Relaxed structures: F-43m ZnS(110) on Pnma SrCaSn(100)

5 cells of ZnS(110) on 2 of SrCaSn(100), with [001] along [010]; the film is strained by +1.2% and −4.3% in the plane and +1.9% along its normal. The learned potential PET-MAD placed the film on the substrate, for up to three pairs of terminations. DFT then relaxed up to 6 Å on each side of the interface, with the rest of the substrate held and the rest of the film rigid, and the same atoms of each slab alone.

The interface (24 Ca, 50 S, 24 Sn, 24 Sr and 50 Zn atoms), relaxed in r2SCAN+rVV10:
172
Lattice="5.1412 0 0 0 19.2137 0 0 0 57.6" pbc="T T F"
Sr 1.284 7.885 6.942
Sr 1.284 17.492 6.942
Ca 1.282 3.959 7.576
Ca 1.282 13.566 7.576
Sn 3.857 5.95 8.196
Sn 3.857 15.557 8.196
Sn 1.285 1.097 8.788
Sn 1.285 10.704 8.788
Ca 3.857 9.056 9.433
Ca 3.857 18.663 9.433
Sr 3.857 3.086 10.402
Sr 3.857 12.693 10.402
Sr 1.288 6.578 10.832
Sr 1.288 16.185 10.832
Ca 1.284 0.694 11.942
Ca 1.284 10.301 11.942
Sn 3.856 8.554 12.643
Sn 3.856 18.161 12.643
Sn 1.285 3.751 12.876
Sn 1.285 13.357 12.876
Ca 3.856 5.484 13.609
Ca 3.856 15.09 13.609
Sr 3.856 1.752 14.682
Sr 3.856 11.358 14.682
Sr 1.285 7.855 15.046
Sr 1.285 17.462 15.046
Ca 1.285 4.123 16.119
Ca 1.285 13.73 16.119
Sn 3.856 5.856 16.851
Sn 3.856 15.463 16.851
Sn 1.285 1.053 17.085
Sn 1.285 10.66 17.085
Ca 3.856 8.927 17.818
Ca 3.856 18.534 17.818
Sr 3.856 3.052 18.891
Sr 3.856 12.659 18.891
Sr 1.285 6.555 19.254
Sr 1.285 16.162 19.254
Ca 1.285 0.68 20.327
Ca 1.285 10.287 20.327
Sn 3.856 8.554 21.06
Sn 3.856 18.161 21.06
Sn 1.285 3.751 21.294
Sn 1.285 13.357 21.294
Ca 3.856 5.484 22.026
Ca 3.856 15.09 22.026
Sr 3.856 1.752 23.099
Sr 3.856 11.358 23.099
Sr 1.285 7.855 23.463
Sr 1.285 17.462 23.463
Ca 1.285 4.123 24.536
Ca 1.285 13.73 24.536
Sn 3.856 5.856 25.268
Sn 3.856 15.463 25.268
Sn 1.285 1.053 25.502
Sn 1.285 10.66 25.502
Ca 3.856 8.903 26.204
Ca 3.866 18.497 26.151
Sr 3.848 2.964 27.311
Sr 3.807 12.675 27.36
Sr 1.234 16.103 27.743
Sr 1.252 6.506 27.753
Ca 1.344 0.462 28.673
Ca 1.264 10.095 28.743
Sn 3.929 18.057 29.231
Sn 3.869 8.412 29.291
Sn 1.159 3.574 29.81
Sn 1.012 13.342 29.977
Ca 3.751 5.552 30.649
Ca 3.635 15.397 30.799
Sr 4.091 1.429 31.259
Sr 3.82 11.141 31.302
Zn 1.169 3.438 32.504
Zn 1.007 14.368 32.61
S 2.334 16.412 33.04
S 2.531 5.237 33.13
S 2.462 9.033 33.095
S 2.086 1.228 33.218
S 2.549 12.753 33.317
Zn 1.283 18.336 33.434
Zn 1.376 7.112 33.53
Zn 1.458 10.892 33.84
S 4.965 3.153 34.876
S 5.055 14.694 34.941
Zn 3.564 1.296 35.041
Zn 3.577 16.465 35.001
S 4.802 18.481 35.049
Zn 3.661 4.997 35.124
S 4.925 7.005 35.123
Zn 3.645 8.914 35.106
S 4.875 10.866 35.233
Zn 3.704 12.919 35.262
Zn 0.979 3.121 36.918
S 2.324 1.227 37.011
S 2.333 5.042 37.015
S 2.353 8.9 37.028
Zn 1.021 14.733 36.977
S 2.354 16.611 36.995
Zn 1.01 18.515 36.974
Zn 1.073 6.971 37.059
Zn 1.105 10.835 37.106
S 2.318 12.791 37.078
Zn 3.616 1.229 38.952
S 4.91 3.15 38.951
Zn 3.616 5.072 38.952
S 4.91 6.993 38.951
Zn 3.616 8.914 38.952
S 4.91 10.836 38.951
Zn 3.616 12.757 38.952
S 4.91 14.678 38.951
Zn 3.616 16.6 38.952
S 4.91 18.521 38.951
S 2.34 1.229 40.886
Zn 1.046 3.15 40.887
S 2.34 5.072 40.886
Zn 1.046 6.993 40.887
S 2.34 8.914 40.886
Zn 1.046 10.836 40.887
S 2.34 12.757 40.886
Zn 1.046 14.678 40.887
S 2.34 16.6 40.886
Zn 1.046 18.521 40.887
Zn 3.616 1.229 42.821
S 4.91 3.15 42.82
Zn 3.616 5.072 42.821
S 4.91 6.993 42.82
Zn 3.616 8.914 42.821
S 4.91 10.836 42.82
Zn 3.616 12.757 42.821
S 4.91 14.678 42.82
Zn 3.616 16.6 42.821
S 4.91 18.521 42.82
S 2.34 1.229 44.755
Zn 1.046 3.15 44.755
S 2.34 5.072 44.755
Zn 1.046 6.993 44.755
S 2.34 8.914 44.755
Zn 1.046 10.836 44.755
S 2.34 12.757 44.755
Zn 1.046 14.678 44.755
S 2.34 16.6 44.755
Zn 1.046 18.521 44.755
Zn 3.629 1.236 46.662
S 4.927 3.157 46.709
Zn 3.629 5.079 46.662
S 4.927 7 46.709
Zn 3.629 8.921 46.662
S 4.927 10.842 46.709
Zn 3.629 12.764 46.662
S 4.927 14.685 46.709
Zn 3.629 16.607 46.662
S 4.927 18.528 46.709
S 2.334 1.24 48.592
S 2.334 5.083 48.592
S 2.334 8.926 48.592
S 2.334 12.768 48.592
S 2.334 16.611 48.592
Zn 1.034 3.161 48.704
Zn 1.034 7.004 48.704
Zn 1.034 10.847 48.704
Zn 1.034 14.69 48.704
Zn 1.034 18.532 48.704
Zn 3.991 1.242 50.138
Zn 3.991 5.085 50.138
Zn 3.991 8.928 50.138
Zn 3.991 12.771 50.138
Zn 3.991 16.613 50.138
S 5.013 3.163 50.694
S 5.013 7.006 50.694
S 5.013 10.848 50.694
S 5.013 14.691 50.694
S 5.013 18.534 50.694

The strained slab of F-43m ZnS(110) alone (50 S and 50 Zn atoms), relaxed in r2SCAN+rVV10:
100
Lattice="5.1412 0 0 0 19.2137 0 0 0 30.72" pbc="T T F"
S 2.424 1.228 6.52
S 2.425 5.071 6.519
S 2.425 8.915 6.519
S 2.426 12.757 6.518
S 2.427 16.6 6.517
Zn 1.404 3.151 7.073
Zn 1.405 6.994 7.074
Zn 1.405 10.837 7.074
Zn 1.405 14.68 7.073
Zn 1.405 18.52 7.073
Zn 3.588 1.226 8.511
Zn 3.589 5.069 8.511
Zn 3.588 8.912 8.511
Zn 3.588 12.754 8.51
Zn 3.587 16.597 8.511
S 4.889 3.147 8.624
S 4.889 6.991 8.624
S 4.889 10.833 8.624
S 4.888 14.676 8.623
S 4.889 18.518 8.623
S 2.34 1.222 10.509
S 2.341 5.065 10.508
S 2.341 8.908 10.508
S 2.341 12.75 10.508
S 2.34 16.592 10.508
Zn 1.044 3.144 10.553
Zn 1.044 6.987 10.552
Zn 1.044 10.829 10.552
Zn 1.043 14.671 10.552
Zn 1.043 18.514 10.552
Zn 3.599 1.215 12.461
S 4.893 3.137 12.46
Zn 3.599 5.058 12.461
S 4.893 6.979 12.46
Zn 3.599 8.901 12.461
S 4.893 10.822 12.46
Zn 3.599 12.743 12.461
S 4.893 14.665 12.46
Zn 3.599 16.586 12.461
S 4.893 18.508 12.46
S 2.322 1.215 14.395
Zn 1.028 3.137 14.396
S 2.322 5.058 14.395
Zn 1.028 6.979 14.396
S 2.322 8.901 14.395
Zn 1.028 10.822 14.396
S 2.322 12.743 14.395
Zn 1.028 14.665 14.396
S 2.322 16.586 14.395
Zn 1.028 18.508 14.396
Zn 3.599 1.215 16.33
S 4.893 3.137 16.329
Zn 3.599 5.058 16.33
S 4.893 6.979 16.329
Zn 3.599 8.901 16.33
S 4.893 10.822 16.329
Zn 3.599 12.743 16.33
S 4.893 14.665 16.329
Zn 3.599 16.586 16.33
S 4.893 18.508 16.329
S 2.322 1.215 18.264
Zn 1.028 3.137 18.265
S 2.322 5.058 18.264
Zn 1.028 6.979 18.265
S 2.322 8.901 18.264
Zn 1.028 10.822 18.265
S 2.322 12.743 18.264
Zn 1.028 14.665 18.265
S 2.322 16.586 18.264
Zn 1.028 18.508 18.265
Zn 3.612 1.222 20.171
S 4.91 3.143 20.219
Zn 3.612 5.065 20.171
S 4.91 6.986 20.219
Zn 3.612 8.908 20.171
S 4.91 10.829 20.219
Zn 3.612 12.751 20.171
S 4.91 14.672 20.219
Zn 3.612 16.593 20.171
S 4.91 18.514 20.219
S 2.316 1.226 22.101
S 2.316 5.069 22.101
S 2.316 8.912 22.101
S 2.316 12.755 22.101
S 2.316 16.597 22.101
Zn 1.016 3.148 22.213
Zn 1.016 6.99 22.213
Zn 1.016 10.833 22.213
Zn 1.016 14.676 22.213
Zn 1.016 18.519 22.213
Zn 3.974 1.229 23.647
Zn 3.974 5.071 23.647
Zn 3.974 8.914 23.647
Zn 3.974 12.757 23.647
Zn 3.974 16.6 23.647
S 4.995 3.149 24.203
S 4.995 6.992 24.203
S 4.995 10.835 24.203
S 4.995 14.678 24.203
S 4.995 18.52 24.203
